Relaxed structures from a DFT study of gaseous Ga(OEt)2; name: diethoxogallium

They can include metastable forms and fragments. An ion may have rearranged or come apart. Learned potentials proposed many of the starting structures.

The neutral form of Ga(OEt)2 (4 C, 1 Ga, 10 H and 2 O atoms, doublet), relaxed in ωB97X-D3(BJ):
17
pbc="F F F"
Ga -0.09 -0.171 0.169
C 2.048 1.109 2.578
C 2.462 0.361 1.319
O 1.551 0.558 0.252
H 1.927 2.182 2.364
H 1.088 0.725 2.964
H 2.803 0.993 3.373
H 3.445 0.726 0.972
H 2.585 -0.716 1.543
C -2.207 -1.423 -2.273
C -2.305 -0.051 -1.621
O -1.039 0.448 -1.226
H -3.193 -1.761 -2.632
H -1.831 -2.172 -1.555
H -1.515 -1.391 -3.129
H -2.726 0.675 -2.338
H -3.003 -0.091 -0.763

The cation of Ga(OEt)2 (4 C, 1 Ga, 10 H and 2 O atoms, charge +1, singlet), relaxed in ωB97X-D3(BJ):
17
pbc="F F F"
Ga 0.011 0.011 -0.01
C 1.514 0.423 2.045
C 2.127 -0.767 1.329
O 1.342 -1.068 0.145
H 1.525 1.327 1.396
H 0.478 0.196 2.381
H 2.053 0.72 2.958
H 3.156 -0.559 1.001
H 2.129 -1.666 1.963
C -1.522 -0.43 -2.04
C -2.124 0.77 -1.331
O -1.321 1.087 -0.163
H -2.075 -0.741 -2.939
H -1.519 -1.324 -1.377
H -0.492 -0.206 -2.397
H -2.136 1.661 -1.977
H -3.147 0.566 -0.984

The anion of Ga(OEt)2 (4 C, 1 Ga, 10 H and 2 O atoms, charge -1, singlet), relaxed in ωB97X-D3(BJ):
17
pbc="F F F"
Ga -0.469 1.607 -1.38
C 2.692 -0.039 0.103
C 1.775 1.162 0.357
O 0.44 0.85 0.15
H 3.752 0.204 0.309
H 2.394 -0.887 0.742
H 2.605 -0.363 -0.948
H 2.116 2.002 -0.296
H 1.939 1.511 1.404
C -1.922 -1.49 -0.141
C -2.393 -0.049 0.069
O -2.138 0.762 -1.037
H -2.178 -2.13 0.725
H -0.829 -1.5 -0.272
H -2.391 -1.918 -1.044
H -1.904 0.339 0.987
H -3.489 -0.061 0.272
